Relaxed point defects in Zr6ZnN (P-1)

Each is one defect in a periodic cell, named by the atoms that it adds and removes. Nearby atoms may have rearranged, and its site needn't be the most stable one. Unless it was free, the lattice is the bulk crystal's, which may come from another functional.

Cu in place of one Zr atom (CuN6Zn6Zr35), relaxed in r2SCAN:
48
Lattice="-7.3944 4.8448 -5.3822 -7.8696 -4.8649 5.367 -0.4138 1.8554 10.7329" pbc="T T T"
Zr -7.543 4.297 -2.639
Zr -10.262 3.356 -1.348
Zr -5.097 3.488 -1.294
Zr -12.843 1.523 -0.947
Zr -7.704 1.505 -0.862
Zr -2.628 1.559 -0.847
Zn -10.475 0.162 -0.082
Zr -7.46 4.191 0.855
Zr -5.07 2.161 1.253
Zr -10.002 2.438 1.32
Zr -12.749 1.524 2.598
N -11.48 3.353 2.631
N -11.621 -2.396 2.68
Zr -10.336 -0.563 2.666
Zr -2.574 1.515 2.741
N -6.372 3.291 2.677
Zr -5.265 -0.535 2.78
Zr -7.711 1.477 2.757
Zr -7.964 -1.506 4
Zr -7.83 4.364 4.019
Zr -10.427 2.447 4.494
Zr -5.255 2.472 4.517
Zn -7.988 -4.758 5.265
Zn -7.719 0.761 5.507
Zn -12.852 1.007 5.451
Zn -2.448 0.771 5.557
Zr -5.166 -0.581 6.2
Zr -10.304 -0.612 6.252
Zr -7.768 -2.444 6.705
Zr -7.831 3.219 6.656
Zr -10.514 2.4 7.853
Zr -5.407 2.469 8.001
N -9.206 4.247 8.043
N -9.169 -1.462 8.09
Zr -13.033 0.317 8.118
Zr -7.857 0.382 8.302
Zr -3.109 0.419 8.38
Cu -5.619 -0.74 9.11
Zr -10.534 -0.417 9.466
Zr -7.996 -2.42 9.873
Zn -5.484 1.346 10.546
Zr -13.181 0.312 11.571
Zr -2.892 0.403 11.643
Zr -8.124 0.456 11.604
Zr -5.536 -1.32 11.854
Zr -10.675 -1.626 12.052
Zr -8.117 -2.493 13.17
N -6.942 -0.573 13.352

Cu in place of one Zn atom (CuN6Zn5Zr36), relaxed in r2SCAN:
48
Lattice="-7.3944 4.8448 -5.3822 -7.8696 -4.8649 5.367 -0.4138 1.8554 10.7329" pbc="T T T"
N -8.783 2.418 -2.698
N -3.697 2.422 -2.691
Zr -7.53 4.291 -2.664
Zr -10.212 3.395 -1.349
Zr -5.131 3.403 -1.341
Zr -12.755 1.504 -0.854
Zr -7.66 1.526 -0.856
Zr -2.568 1.528 -0.847
Zn -5.093 0.001 -0.003
Cu 0 0 0
Zr -7.575 4.255 0.842
Zr -10.112 2.358 1.306
Zr -5.028 2.375 1.319
Zr -12.783 1.463 2.591
Zr -7.699 1.487 2.607
Zr -2.616 1.476 2.601
N -6.481 -2.438 2.683
N -6.455 3.36 2.68
Zr -10.323 -0.566 2.75
Zr -5.235 -0.559 2.755
Zr -7.906 -1.453 4.033
Zr -7.855 4.371 4.056
Zr -10.407 2.452 4.502
Zr -5.325 2.453 4.513
Zn -12.904 0.911 5.354
Zn -7.839 0.918 5.359
Zn -2.773 0.924 5.364
Zr -10.353 -0.618 6.205
Zr -5.271 -0.617 6.215
Zr -7.822 -2.536 6.661
Zr -7.772 3.288 6.685
N -9.223 -1.524 8.038
N -4.142 -1.505 8.05
Zr -10.443 2.394 7.963
Zr -5.355 2.401 7.967
Zr -7.978 0.349 8.111
Zr -13.061 0.359 8.116
Zr -2.895 0.372 8.127
Zr -10.65 -0.54 9.399
Zr -5.566 -0.523 9.411
Zr -8.103 -2.42 9.875
Zn -10.584 1.835 10.721
Zr -13.11 0.307 11.564
Zr -8.018 0.309 11.574
Zr -2.922 0.331 11.572
Zr -10.546 -1.568 12.059
Zr -5.466 -1.56 12.067
Zr -8.148 -2.456 13.382

Cu in place of one N atom (CuN5Zn6Zr36), relaxed in r2SCAN:
48
Lattice="-7.3944 4.8448 -5.3822 -7.8696 -4.8649 5.367 -0.4138 1.8554 10.7329" pbc="T T T"
N -3.697 2.422 -2.691
Zr -7.577 4.254 -2.647
Zr -5.168 3.312 -1.339
Zr -10.192 3.453 -1.343
Zr -7.673 1.515 -0.87
Zr -2.565 1.492 -0.854
Zr -12.71 1.569 -0.869
Zn -5.166 0.26 -0.064
Zn 0 0 0
Zr -7.584 4.246 0.819
Zr -10.015 2.212 1.11
Zr -4.942 2.502 1.408
Zr -2.531 1.439 2.48
Zr -7.661 1.455 2.535
N -6.449 -2.422 2.687
Zr -5.215 -0.555 2.651
N -6.511 3.386 2.675
Zr -12.912 1.196 2.768
Zr -10.385 -0.559 2.888
Zr -7.903 -1.45 4.024
Zr -7.992 4.299 4.005
Zr -5.388 2.491 4.499
Zr -10.335 2.259 4.75
Zn -2.85 1.11 5.202
Zn -7.839 0.918 5.359
Zn -12.828 0.725 5.516
Zr -5.342 -0.424 5.968
Zr -10.29 -0.656 6.219
Zr -7.686 -2.464 6.713
Zr -7.775 3.285 6.693
Zr -5.293 2.394 7.83
N -9.167 -1.551 8.043
Cu -4.142 -1.505 8.05
Zr -2.766 0.639 7.95
N -9.228 4.258 8.031
Zr -10.463 2.39 8.067
Zr -13.146 0.396 8.237
Zr -8.016 0.38 8.183
Zr -10.736 -0.666 9.31
Zr -5.663 -0.377 9.608
Zr -8.093 -2.411 9.899
Zn -10.512 1.575 10.782
Zr -13.113 0.344 11.571
Zr -8.005 0.32 11.587
Zr -2.968 0.266 11.587
Zr -5.486 -1.618 12.061
Zr -10.51 -1.477 12.057
Zr -8.101 -2.419 13.364

One interstitial H atom (HN4Zn4Zr24), relaxed in r2SCAN with the lattice free:
33
Lattice="-2.7835 -4.8787 5.3937 -2.7077 6.6905 5.3451 -7.4465 -0.9318 -5.3955" pbc="T T T"
Zr -7.585 -1.493 -2.635
Zr -7.684 1.523 -0.874
Zn -5.177 0.047 -0.066
Zn -10.109 -0.085 -0.015
Zr -7.6 -1.575 0.825
Zr -7.585 4.226 0.823
Zr -2.529 -1.552 0.854
Zr -5.044 -3.451 1.323
Zr -10.129 -3.428 1.341
Zr -10.129 2.316 1.285
Zr -4.995 2.386 1.306
Zr -7.733 -4.342 2.584
Zr -7.689 1.456 2.571
Zr -2.596 1.471 2.61
N -6.49 -2.46 2.672
Zr -5.269 -0.561 2.673
N -11.532 3.317 2.65
N -6.445 3.337 2.659
N -1.358 3.352 2.68
Zr -5.194 5.217 2.736
Zr -10.339 -0.581 2.762
Zr -7.965 -1.506 4.006
Zr -2.829 -1.516 4.035
Zr -7.863 4.321 4.02
Zr -2.788 4.335 4.038
H -4.814 -1.449 4.443
Zr -5.405 -3.4 4.509
Zr -10.405 2.408 4.478
Zr -5.307 2.438 4.492
Zn -7.803 0.853 5.341
Zn -2.828 -4.838 5.389
Zr -5.249 -0.601 6.261
Zr -5.342 2.359 7.965

One Zn vacancy (N6Zn5Zr36), relaxed in r2SCAN:
47
Lattice="-7.3944 4.8448 -5.3822 -7.8696 -4.8649 5.367 -0.4138 1.8554 10.7329" pbc="T T T"
Zr -7.524 4.264 -2.761
N -3.697 2.422 -2.691
Zr -5.172 3.382 -1.353
Zr -10.169 3.439 -1.328
Zr -12.719 1.533 -0.885
Zr -2.624 1.474 -0.868
Zr -7.676 1.543 -0.839
Zn -5.177 0.096 -0.02
Zr -7.595 4.318 0.883
Zr -10.172 2.312 1.284
Zr -5.046 2.45 1.344
Zr -2.648 1.441 2.573
Zr -12.793 1.451 2.648
Zr -7.718 1.579 2.615
N -6.454 -2.412 2.673
Zr -5.242 -0.532 2.734
N -6.505 3.469 2.726
Zr -10.325 -0.552 2.814
Zr -7.888 -1.444 4.031
Zr -7.805 4.604 4.184
Zr -10.358 2.509 4.485
Zr -5.4 2.498 4.502
Zn -3.003 1.01 5.326
Zn -12.674 0.826 5.391
Zn -7.839 0.918 5.359
Zr -10.278 -0.663 6.216
Zr -5.32 -0.674 6.233
Zr -7.873 -2.769 6.534
Zr -7.79 3.279 6.686
Zr -5.353 2.387 7.903
N -9.173 -1.634 7.991
N -4.142 -1.505 8.05
Zr -10.436 2.367 7.984
N -9.224 4.248 8.045
Zr -7.959 0.256 8.102
Zr -13.03 0.395 8.145
Zr -2.885 0.384 8.07
Zr -10.632 -0.615 9.374
Zr -5.506 -0.477 9.434
Zr -8.082 -2.483 9.835
Zn -10.501 1.739 10.737
Zr -8.002 0.292 11.557
Zr -2.959 0.302 11.603
Zr -13.054 0.362 11.586
Zr -5.509 -1.604 12.045
Zr -10.506 -1.547 12.071
Zr -8.154 -2.428 13.479
